Relaxed structures from a DFT study of a regular O atom near the interface of amorphous Al2O3 on amorphous InGa3Zn2O8

They can include metastable forms and reference structures, such as a clean host or a free molecule. Learned potentials proposed many of the starting structures, and made any amorphous part.

A reaction's end (Al52Ga30HIn10O158Zn20, charge +1), relaxed in r2SCAN:
271
Lattice="11 0 0 0 11 0 0 0 25.3497" pbc="T T T"
Ga 8.341 3.89 0.22
O 7.83 9.397 0.215
O 0.27 9.915 0.268
In 2.502 3.908 0.42
Zn 7.478 0.336 0.697
Zn 3.605 0.664 0.661
O 5.581 7.199 0.719
Ga 9.561 9.119 0.88
Ga 5.529 5.249 0.97
Ga 3.442 7.345 1.005
O 5.777 3.203 1.209
O 8.931 5.443 1.167
O 3.668 5.466 1.171
In 10.956 6.207 1.215
O 1.505 7.737 1.197
O 2.978 2.277 1.65
O 8.944 2.808 1.62
Zn 10.884 2.874 1.64
O 3.288 10.086 1.715
O 0.35 1 1.75
Zn 1.427 9.714 1.879
O 8.952 10.559 2.134
O 6.247 0.365 2.221
O 0.758 4.457 2.264
O 9.807 7.817 2.257
Ga 6 2.116 2.627
Zn 8.26 6.399 2.741
O 5.967 5.51 2.827
O 3.911 7.797 2.815
Ga 10.255 0.408 3.125
O 7.22 7.969 3.133
Zn 8.671 3.68 3.268
Ga 2.777 1.98 3.419
Ga 5.589 7.27 3.438
Ga 3.843 9.83 3.434
In 7.273 9.985 3.459
O 0.351 9.857 3.58
O 0.822 6.715 3.836
O 4.584 2.555 3.853
Zn 4.665 4.593 3.864
Ga 10.629 8.12 3.881
O 7.206 2.518 3.978
Ga 1.179 4.79 4.014
O 2.877 0.322 4.128
O 9.925 1.86 4.274
O 8.683 5.242 4.314
Zn 2.667 7.136 4.276
O 5.4 9.688 4.393
O 1.688 2.908 4.535
O 2.994 5.212 4.596
O 8.588 10.691 4.953
O 2.924 8.876 5.054
Zn 1.589 10.331 5.099
Ga 8.217 1.515 5.199
O 5.17 7.16 5.282
Ga 5.411 2.461 5.544
O 9.826 8.027 5.495
O 5.773 4.286 5.641
O 0.372 4.662 5.727
Zn 10.614 2.868 5.851
Ga 4.593 8.812 5.971
O 6.543 1.121 6.079
In 7.7 4.935 6.164
Zn 10.465 6.312 6.272
In 2.319 3.831 6.44
O 8.661 2.835 6.525
Zn 4.679 5.796 6.542
O 3.98 2.503 6.747
In 9.106 9.586 6.693
O 0.546 10.297 6.672
O 1.162 7.148 6.949
O 4.489 10.378 7.008
H 1.939 6.541 7.121
O 7.072 9.175 7.217
O 0.92 2.441 7.421
O 9.069 5.731 7.428
Ga 6.252 10.812 7.393
O 3.059 5.441 7.521
Zn 1.51 0.579 7.738
Ga 0.871 8.749 7.724
O 6.202 5.867 7.784
O 4.226 7.995 7.924
O 8.9 0.221 8.132
Ga 4.417 1.948 8.434
O 10.139 8.697 8.37
In 8.087 2.189 8.525
O 6.115 1.219 8.679
Ga 3.864 9.757 8.725
In 6.241 7.837 8.753
O 3.144 0.729 8.877
O 2.025 9.467 8.892
Zn 3.178 6.643 9.059
Ga 0.451 2.725 9.222
Ga 5.73 4.795 9.249
Zn 8.939 5.096 9.222
O 7.309 3.948 9.379
O 9.742 3.205 9.53
O 4.472 3.403 9.567
O 5.542 9.746 9.6
O 0.303 0.866 9.716
O 1.656 3.967 9.851
Ga 9.537 7.914 9.902
Ga 9.622 10.98 9.851
O 7.806 7.342 9.984
O 4.896 6.238 10.098
O 10.12 6.238 10.341
Zn 1.936 0.035 10.375
Zn 6.319 0.266 10.567
O 8.227 1.044 10.577
O 2.094 6.94 10.652
Ga 3.123 3.367 10.848
O 9.871 9.479 10.955
In 0.753 5.383 11.234
O 3.07 9.796 11.27
O 2.498 1.754 11.491
In 9.191 2.639 11.689
Zn 7.937 6.345 11.756
Ga 4.529 6.341 11.928
Ga 2.251 8.313 11.92
O 5.343 1.067 12.042
O 0.044 3.535 12.097
O 3.591 4.661 12.086
O 8.274 4.504 12.161
Zn 3.714 0.179 12.511
O 6.173 6.912 12.457
O 10.32 1.038 12.776
Ga 1.092 1.558 12.763
Ga 9.921 9.155 12.842
O 8.571 7.887 12.946
O 3.547 7.504 13.004
O 0.685 8.359 12.998
O 0.686 5.674 13.313
Ga 6.23 1.882 13.401
O 2.001 0.047 13.457
O 8.075 2.125 13.611
O 6.036 3.7 13.64
Ga 6.82 8.271 13.574
Zn 4.142 4.087 13.814
Al 7.873 4.122 13.838
O 6.613 10.068 13.769
Al 0.212 4.081 13.896
O 1.432 2.782 14.03
Al 0.749 7.097 14.295
O 9.755 10.045 14.442
Ga 9.482 0.954 14.572
O 9.57 4.034 14.601
O 7.543 5.638 14.792
Al 3.798 7.538 14.863
O 4.25 5.724 15
O 5.56 1.387 15.109
O 5.816 7.642 15.098
O 3.44 9.344 15.089
Al 2.065 10.496 15.114
O 2.144 6.847 15.282
O 10.382 7.309 15.348
Al 6.521 10.866 15.313
O 3.355 3.446 15.531
Al 5.923 5.815 15.621
Al 8.822 6.517 15.741
Al 1.549 2.524 15.812
O 0.89 4.322 15.814
O 8.113 0.394 15.908
O 10.598 1.925 15.862
Al 2.585 5.161 15.851
O 2.368 0.966 16.03
Al 10.008 9.026 15.968
O 0.75 9.677 16.02
O 8.315 8.244 16.073
Al 4.86 2.711 16.181
Al 9.86 3.572 16.381
O 5.886 4.147 16.468
O 5.804 9.83 16.517
Al 6.655 8.24 16.744
Al 4.137 9.398 16.741
O 9.065 5.2 16.934
O 8.173 2.89 16.955
O 4.116 7.673 16.99
O 6.76 6.397 17.177
Al 7.394 4.444 17.37
Al 8.063 1.228 17.478
O 2.673 5.324 17.597
O 4.416 1.964 17.668
O 1.658 2.6 17.749
O 2.988 10.224 17.661
Al 1.238 9.655 17.756
Al 2.789 1.051 17.915
Al 2.955 6.999 18.14
O 10.284 9.152 18.069
O 10.437 3.496 18.177
O 1.498 7.988 18.222
O 6.638 0.64 18.332
Al 1.307 4.361 18.351
O 9.471 0.844 18.473
Al 0.033 1.829 18.521
O 6.954 8.565 18.468
O 1.009 0.246 18.562
O 0.234 5.757 18.579
Al 9.574 5.088 18.941
Al 7.354 6.86 18.938
Al 10.859 7.464 18.942
O 7.615 4.808 19.086
O 9.104 6.898 19.065
Al 5.24 1.582 19.221
Al 9.558 10.272 19.331
Al 6.481 10.088 19.389
O 4.824 9.378 19.643
O 3.496 0.97 19.673
O 3.56 6.82 19.767
O 6.066 2.936 20.132
O 1.989 4.266 20.068
O 6.061 6.467 20.091
O 0.578 1.926 20.232
O 8.068 10.111 20.224
Al 1.093 0.179 20.464
Al 6.242 4.725 20.528
O 5.814 0.485 20.627
Al 5.006 7.857 20.635
O 2.206 9.769 20.582
O 9.885 4.725 20.662
O 0.284 7.526 20.665
Al 3.883 10.499 20.672
Al 3.041 5.521 20.82
O 10.55 10.341 20.753
Al 1.399 3.054 21.244
O 4.466 4.622 21.388
Al 6.667 1.843 21.487
Al 0.136 5.855 21.525
Al 1.825 8.177 21.524
O 6.349 8.616 21.606
O 1.892 6.271 21.922
O 3.685 8.218 21.879
Al 7.709 9.599 21.887
O 8.346 2.366 21.973
O 7.28 4.898 22.033
Al 8.969 4.236 22.138
O 1.099 0.432 22.263
O 2.774 2.471 22.254
O 0.492 3.997 22.388
O 4.009 10.954 22.483
Al 10.724 10.197 22.576
Al 4.216 3.415 22.663
O 9.195 9.077 22.711
O 5.707 2.477 22.848
O 9.862 6.05 22.753
O 7.2 0.121 22.856
Al 2.572 0.843 23.038
O 0.917 8.855 23.028
Al 6.653 5.779 23.447
O 5.08 6.403 23.427
Al 8.533 1.382 23.464
Al 9.318 7.489 23.532
Al 4.279 7.918 23.483
Al 5.469 10.816 23.52
O 10.034 0.495 23.871
O 9.318 3.789 23.945
O 7.654 7.125 24.05
Al 0.084 3.991 24.063
O 5.443 9.156 24.142
O 4.096 3.497 24.427
O 2.953 8.017 24.641
O 2.157 0.562 24.693
Al 5.753 2.621 24.767
O 6.679 4.593 24.833
Al 1.131 8.401 24.771
O 5.202 0.869 24.916
O 7.583 1.945 24.868
O 0.966 5.192 24.984
O 10.34 7.721 24.967
O 0.557 2.612 25.069
Al 6.63 8.204 25.061
Al 0.445 0.766 25.212

A reaction's end (Al52Ga30HIn10O158Zn20, charge +1), relaxed in r2SCAN:
271
Lattice="11 0 0 0 11 0 0 0 25.3497" pbc="T T T"
Ga 8.383 3.873 0.229
O 7.89 9.384 0.224
O 0.284 9.926 0.3
In 2.562 3.917 0.374
Zn 7.531 0.314 0.703
Zn 3.609 0.721 0.668
Ga 5.6 5.216 0.95
O 5.885 7.166 0.924
Ga 9.59 9.114 0.945
Ga 3.28 7.307 1.019
O 3.73 5.496 1.106
O 5.785 3.17 1.199
O 8.899 5.471 1.152
In 10.892 6.192 1.152
O 1.446 7.721 1.248
O 9.044 2.83 1.616
O 2.954 2.338 1.675
Zn 10.994 2.926 1.682
O 3.267 10.169 1.738
O 0.369 1.02 1.763
Zn 1.423 9.817 1.926
O 6.272 0.341 2.188
O 8.988 10.561 2.157
O 9.893 7.788 2.342
O 0.698 4.598 2.397
Ga 6.041 2.09 2.625
O 3.967 7.857 2.67
O 6.041 5.436 2.805
Zn 8.318 6.346 2.829
Ga 5.696 7.278 3.053
Ga 10.266 0.456 3.155
Zn 8.744 3.615 3.315
O 7.345 7.977 3.265
Ga 3.861 9.915 3.442
Ga 2.824 2.027 3.457
In 7.296 10.015 3.493
O 0.349 9.907 3.62
O 7.274 2.439 3.948
O 4.642 2.53 3.866
Zn 4.809 4.57 3.937
Ga 10.594 8.218 3.978
O 2.86 0.372 4.141
Ga 1.285 4.738 4.109
O 1.008 6.917 4.225
O 9.973 1.913 4.292
Zn 3.081 7.118 4.275
O 8.737 5.185 4.353
O 5.424 9.812 4.39
O 1.734 2.926 4.596
O 3.08 5.191 4.598
O 5.083 7.199 5.023
O 2.974 8.93 4.974
O 8.66 10.694 4.957
Zn 1.627 10.351 5.146
Ga 8.273 1.517 5.243
H 1.09 6.979 5.203
Ga 5.435 2.418 5.585
O 9.944 7.995 5.641
O 5.857 4.23 5.658
O 0.506 4.726 5.83
Zn 10.643 2.945 5.909
Ga 4.656 8.857 5.927
O 6.617 1.135 6.14
In 7.765 4.949 6.23
Zn 4.799 5.922 6.399
O 8.722 2.841 6.54
In 2.41 3.852 6.575
O 3.987 2.412 6.743
Zn 10.641 6.308 6.714
In 9.062 9.565 6.727
O 0.544 10.303 6.685
O 4.498 10.441 6.97
O 7.021 9.146 7.172
O 1.345 7.082 7.261
Ga 6.264 10.8 7.426
O 0.906 2.482 7.457
O 9.133 5.655 7.544
O 6.294 6.009 7.635
O 3.613 5.125 7.713
O 4.21 8.023 7.733
Ga 0.839 8.743 7.736
Zn 1.448 0.61 7.756
O 8.801 0.213 8.133
O 10.104 8.741 8.421
Ga 4.388 1.899 8.459
In 7.995 2.208 8.523
Ga 3.823 9.761 8.633
O 6.077 1.172 8.719
Zn 2.843 6.728 8.672
In 6.159 7.813 8.779
O 3.09 0.702 8.863
Ga 5.407 4.83 8.928
O 2.012 9.446 8.911
O 7.077 3.993 9.093
Ga 0.339 2.742 9.244
Zn 8.711 5.117 9.334
O 9.616 3.211 9.564
O 4.441 3.303 9.63
O 5.47 9.715 9.575
O 0.23 0.866 9.698
O 1.588 3.969 9.814
Ga 9.551 10.967 9.844
Ga 9.496 7.903 9.927
O 4.843 6.305 9.951
O 7.768 7.322 9.975
Zn 1.887 0.018 10.355
O 10.038 6.222 10.39
Zn 6.255 0.236 10.578
O 8.165 1.024 10.592
O 2.053 6.931 10.557
Ga 3.052 3.354 10.827
O 9.802 9.479 10.972
In 0.726 5.397 11.201
O 3.003 9.801 11.296
O 2.425 1.742 11.476
In 9.146 2.607 11.703
Zn 7.86 6.328 11.754
Ga 4.462 6.359 11.763
Ga 2.194 8.283 11.845
O 3.537 4.676 12.032
O 5.292 1.038 12.056
O 0 3.53 12.069
O 8.195 4.471 12.134
O 6.092 6.921 12.406
Zn 3.655 0.167 12.515
O 10.279 1.041 12.791
Ga 1.052 1.55 12.762
Ga 9.872 9.127 12.842
O 3.489 7.468 12.937
O 8.518 7.858 12.955
O 0.639 8.338 12.965
O 0.674 5.657 13.293
Ga 6.183 1.872 13.396
O 1.951 0.053 13.472
Ga 6.759 8.261 13.536
O 8.03 2.119 13.62
O 5.989 3.684 13.662
Zn 4.106 4.131 13.763
Al 7.829 4.104 13.828
O 6.59 10.058 13.762
Al 0.172 4.072 13.854
O 1.39 2.786 14.024
Al 0.73 7.086 14.263
O 9.733 10.031 14.438
Ga 9.458 0.945 14.576
O 9.542 4.033 14.584
O 7.512 5.623 14.786
Al 3.765 7.518 14.777
O 4.221 5.722 14.991
O 5.535 1.374 15.112
O 5.787 7.633 15.078
O 3.409 9.318 15.064
Al 2.036 10.485 15.113
O 2.122 6.843 15.261
O 10.364 7.298 15.322
Al 6.503 10.861 15.304
O 3.326 3.448 15.51
Al 5.892 5.809 15.617
Al 8.804 6.507 15.714
Al 1.531 2.521 15.801
O 0.856 4.313 15.839
Al 2.559 5.16 15.844
O 8.095 0.386 15.907
O 10.578 1.918 15.867
Al 9.989 9.008 15.948
O 2.348 0.957 16.028
O 0.726 9.665 16.025
O 8.301 8.228 16.077
Al 4.836 2.717 16.158
Al 9.868 3.583 16.37
O 5.865 4.146 16.473
O 5.784 9.824 16.509
Al 6.631 8.231 16.728
Al 4.117 9.372 16.707
O 9.06 5.205 16.927
O 8.17 2.893 16.951
O 4.13 7.665 17.016
O 6.745 6.392 17.174
Al 7.386 4.446 17.356
Al 8.065 1.231 17.468
O 2.663 5.324 17.592
O 2.985 10.208 17.647
O 4.404 1.967 17.656
O 1.648 2.588 17.75
Al 1.228 9.639 17.754
Al 2.784 1.039 17.898
Al 2.962 6.994 18.146
O 10.283 9.137 18.094
O 10.427 3.492 18.186
O 1.499 7.976 18.232
O 6.636 0.646 18.329
Al 1.305 4.352 18.346
O 9.463 0.834 18.48
Al 0.03 1.822 18.519
O 6.951 8.569 18.452
O 1.01 0.23 18.567
O 0.234 5.746 18.614
Al 9.569 5.078 18.948
Al 7.354 6.866 18.921
Al 10.858 7.46 18.954
O 7.61 4.801 19.081
O 9.1 6.888 19.08
Al 5.233 1.59 19.205
Al 9.553 10.262 19.339
Al 6.484 10.095 19.359
O 3.498 0.962 19.666
O 4.85 9.37 19.686
O 3.565 6.819 19.779
O 6.049 2.946 20.135
O 2.017 4.25 20.064
O 6.077 6.477 20.099
O 0.588 1.915 20.232
O 8.055 10.082 20.232
Al 1.107 0.165 20.46
Al 6.261 4.734 20.519
O 5.814 0.493 20.624
O 2.233 9.756 20.61
O 9.877 4.717 20.68
O 0.287 7.527 20.681
Al 5.013 7.851 20.662
Al 3.906 10.512 20.678
Al 3.046 5.517 20.824
O 10.554 10.344 20.757
Al 1.427 3.035 21.236
O 4.487 4.662 21.43
Al 6.667 1.845 21.474
Al 0.142 5.846 21.521
Al 1.836 8.161 21.54
O 6.336 8.577 21.697
O 1.891 6.256 21.926
O 3.697 8.153 21.927
Al 7.704 9.573 21.898
O 8.348 2.348 21.976
O 7.285 4.899 22.038
Al 8.967 4.211 22.144
O 2.809 2.449 22.242
O 1.117 0.426 22.263
O 0.528 3.978 22.387
O 4.029 10.92 22.502
Al 10.735 10.201 22.573
Al 4.242 3.402 22.651
O 9.21 9.077 22.707
O 5.734 2.474 22.847
O 9.912 6.045 22.786
O 7.206 0.089 22.877
Al 2.592 0.826 23.04
O 0.919 8.855 23.048
Al 8.535 1.35 23.462
Al 6.676 5.77 23.465
Al 9.347 7.494 23.525
Al 4.294 7.919 23.538
O 5.111 6.413 23.648
Al 5.483 10.778 23.552
O 10.053 0.496 23.875
O 9.342 3.782 23.942
O 7.692 7.115 24.031
Al 0.105 3.988 24.053
O 5.455 9.134 24.236
O 4.129 3.49 24.412
O 2.162 0.577 24.698
O 2.935 8.034 24.678
Al 5.789 2.604 24.76
O 6.72 4.548 24.821
Al 1.113 8.437 24.795
O 5.197 0.873 24.909
O 7.613 1.922 24.879
O 0.992 5.179 25.002
O 10.339 7.737 24.989
O 0.585 2.632 25.09
Al 6.701 8.174 25.087
Al 0.45 0.786 25.222

A reaction's end (Al52Ga30HIn10O158Zn20, charge +1), relaxed in r2SCAN:
271
Lattice="11 0 0 0 11 0 0 0 25.3497" pbc="T T T"
Ga 8.364 3.817 0.203
O 7.872 9.388 0.202
O 0.249 9.907 0.25
In 2.542 3.929 0.413
Zn 7.538 0.325 0.716
Zn 3.596 0.706 0.669
O 5.92 7.158 0.935
Ga 9.575 9.095 0.91
Ga 5.59 5.247 0.969
Ga 3.256 7.328 1.045
O 3.721 5.512 1.129
O 5.78 3.189 1.209
O 8.928 5.364 1.228
In 10.936 6.175 1.231
O 1.421 7.744 1.21
O 9.04 2.741 1.562
O 0.368 0.946 1.746
O 2.958 2.321 1.679
Zn 10.992 2.846 1.66
O 3.261 10.14 1.725
Zn 1.397 9.862 1.882
O 8.953 10.541 2.141
O 6.265 0.357 2.2
O 0.754 4.469 2.332
O 9.82 7.783 2.312
Ga 6.015 2.101 2.63
Zn 8.187 6.471 2.6
O 3.898 7.832 2.731
O 6.024 5.46 2.848
Ga 10.242 0.396 3.143
Zn 8.735 3.581 3.219
Ga 5.6 7.277 3.226
O 7.271 7.965 3.337
Ga 3.812 9.885 3.444
Ga 2.798 2.031 3.461
In 7.262 10.008 3.496
O 0.339 9.855 3.593
O 4.623 2.542 3.878
O 7.274 2.491 3.929
Zn 4.772 4.58 3.95
O 0.942 6.727 3.861
Ga 10.707 8.093 3.93
O 2.818 0.365 4.124
Ga 1.273 4.819 4.067
O 9.97 1.901 4.237
O 8.682 5.172 4.35
Zn 2.801 7.148 4.332
O 5.375 9.798 4.396
O 1.721 2.951 4.598
O 3.08 5.196 4.694
H 9.575 5.398 4.653
O 8.652 10.702 4.936
O 2.901 8.945 5.014
O 5.009 7.229 5.081
Zn 1.557 10.373 5.126
Ga 8.272 1.532 5.206
Ga 5.417 2.432 5.591
O 10.021 7.98 5.607
O 5.861 4.238 5.674
O 0.415 4.719 5.763
Zn 10.7 2.874 5.858
Ga 4.571 8.868 5.956
O 6.612 1.142 6.093
Zn 4.732 5.918 6.388
O 8.763 2.814 6.519
In 2.4 3.869 6.538
In 7.678 4.847 6.523
Zn 10.752 6.361 6.655
In 9.112 9.555 6.69
O 0.523 10.31 6.695
O 3.987 2.425 6.759
O 4.502 10.455 6.992
O 7.072 9.171 7.205
O 0.928 2.479 7.449
O 1.372 7.065 7.435
Ga 6.28 10.808 7.372
O 9.201 5.72 7.508
O 6.23 6.094 7.625
O 3.617 5.097 7.745
Zn 1.484 0.592 7.781
O 4.188 8.063 7.786
Ga 0.856 8.75 7.755
O 8.867 0.217 8.109
O 10.113 8.773 8.435
Ga 4.433 1.922 8.467
In 8.049 2.161 8.511
O 6.114 1.157 8.697
O 7.113 4.021 8.739
Zn 2.88 6.728 8.725
Ga 3.837 9.794 8.681
In 6.17 7.851 8.8
O 3.133 0.748 8.904
Ga 5.381 4.852 8.886
O 1.998 9.558 8.895
Ga 0.357 2.759 9.232
Zn 8.829 5.137 9.307
O 9.627 3.241 9.554
O 5.475 9.711 9.632
O 0.241 0.897 9.722
O 4.527 3.307 9.671
O 1.621 3.963 9.82
Ga 9.588 10.946 9.822
O 7.803 7.258 9.944
Ga 9.518 7.897 9.923
O 4.861 6.302 9.959
Zn 1.906 0.061 10.38
O 10.109 6.238 10.395
Zn 6.285 0.24 10.575
O 8.198 1.029 10.567
O 2.132 6.938 10.621
Ga 3.091 3.349 10.826
O 9.8 9.473 10.978
In 0.786 5.402 11.22
O 3.015 9.811 11.293
O 2.455 1.754 11.503
In 9.174 2.599 11.705
Zn 7.841 6.326 11.749
Ga 4.431 6.379 11.762
Ga 2.207 8.312 11.892
O 5.311 1.044 12.046
O 3.524 4.685 12.038
O 0.011 3.543 12.069
O 8.178 4.459 12.099
O 6.078 6.934 12.39
Zn 3.682 0.166 12.521
O 10.294 1.042 12.798
Ga 1.069 1.548 12.773
Ga 9.866 9.12 12.848
O 8.507 7.856 12.948
O 3.499 7.489 12.972
O 0.64 8.345 12.983
O 0.688 5.661 13.308
Ga 6.188 1.875 13.396
O 1.969 0.048 13.472
Ga 6.747 8.261 13.532
O 8.036 2.119 13.608
O 5.991 3.688 13.652
Zn 4.109 4.137 13.764
Al 7.829 4.107 13.809
O 6.58 10.058 13.759
Al 0.175 4.076 13.857
O 1.389 2.787 14.03
Al 0.733 7.089 14.28
O 9.726 10.029 14.44
Ga 9.459 0.943 14.578
O 9.539 4.035 14.571
O 7.511 5.626 14.768
Al 3.769 7.522 14.809
O 4.22 5.72 14.998
O 5.532 1.375 15.106
O 5.785 7.632 15.079
O 3.411 9.325 15.077
Al 2.038 10.485 15.118
O 2.121 6.845 15.281
O 10.359 7.298 15.326
Al 6.498 10.859 15.302
O 3.323 3.448 15.509
Al 5.894 5.805 15.611
Al 8.796 6.508 15.711
Al 1.525 2.522 15.807
O 0.851 4.312 15.841
Al 2.558 5.157 15.847
O 8.089 0.387 15.903
O 10.573 1.918 15.863
O 2.342 0.959 16.03
Al 9.984 9.009 15.956
O 0.723 9.667 16.023
O 8.296 8.229 16.074
Al 4.831 2.714 16.157
Al 9.86 3.581 16.365
O 5.865 4.142 16.464
O 5.783 9.824 16.51
Al 6.629 8.23 16.727
Al 4.116 9.379 16.721
O 8.164 2.889 16.947
O 9.05 5.2 16.917
O 4.122 7.666 17.01
O 6.742 6.389 17.166
Al 7.381 4.44 17.355
Al 8.057 1.228 17.467
O 2.661 5.319 17.595
O 4.398 1.964 17.654
O 2.978 10.211 17.654
O 1.641 2.587 17.752
Al 1.222 9.64 17.753
Al 2.776 1.041 17.902
Al 2.952 6.992 18.141
O 10.272 9.136 18.082
O 10.418 3.488 18.18
O 1.49 7.976 18.224
O 6.629 0.644 18.327
Al 1.296 4.351 18.344
O 9.455 0.831 18.478
Al 0.02 1.82 18.524
O 6.944 8.564 18.452
O 1.001 0.23 18.567
O 0.224 5.744 18.596
Al 9.562 5.074 18.942
Al 7.345 6.859 18.919
Al 10.85 7.455 18.945
O 7.603 4.8 19.078
O 9.093 6.884 19.073
Al 5.225 1.589 19.204
Al 9.543 10.257 19.335
Al 6.477 10.093 19.36
O 3.489 0.963 19.665
O 4.842 9.37 19.682
O 3.551 6.82 19.775
O 6.034 2.949 20.13
O 2 4.251 20.064
O 6.061 6.472 20.089
O 0.577 1.91 20.236
O 8.047 10.08 20.231
Al 1.098 0.16 20.461
Al 6.246 4.733 20.52
O 5.805 0.495 20.621
O 2.227 9.753 20.604
O 9.877 4.704 20.666
O 0.284 7.517 20.668
Al 5.003 7.848 20.658
O 10.547 10.332 20.75
Al 3.898 10.512 20.676
Al 3.035 5.516 20.822
Al 1.412 3.036 21.238
O 4.471 4.659 21.432
Al 6.645 1.855 21.474
Al 0.136 5.838 21.514
Al 1.829 8.154 21.533
O 6.329 8.567 21.687
O 1.882 6.253 21.926
O 3.689 8.148 21.924
Al 7.693 9.565 21.897
O 8.327 2.349 21.972
O 7.273 4.898 22.035
Al 8.963 4.226 22.141
O 2.791 2.446 22.246
O 1.107 0.411 22.264
O 0.517 3.982 22.389
O 4.022 10.919 22.498
Al 10.722 10.183 22.566
Al 4.217 3.409 22.664
O 9.198 9.063 22.702
O 5.71 2.48 22.849
O 9.88 6.035 22.754
O 7.189 0.079 22.876
Al 2.582 0.82 23.039
O 0.905 8.835 23.034
Al 8.511 1.337 23.445
Al 6.666 5.762 23.468
Al 9.336 7.478 23.519
Al 4.278 7.906 23.537
O 5.102 6.405 23.645
Al 5.469 10.776 23.558
O 10.03 0.486 23.852
O 9.336 3.787 23.936
O 7.683 7.105 24.032
Al 0.101 3.976 24.059
O 5.437 9.128 24.229
O 4.103 3.493 24.426
O 2.154 0.551 24.694
O 2.928 8.017 24.676
Al 5.761 2.611 24.764
O 6.713 4.55 24.829
Al 1.094 8.404 24.78
O 5.183 0.875 24.912
O 7.59 1.923 24.861
O 0.974 5.173 25.01
O 10.323 7.691 24.984
O 0.57 2.599 25.068
Al 6.685 8.172 25.076
Al 0.432 0.76 25.184
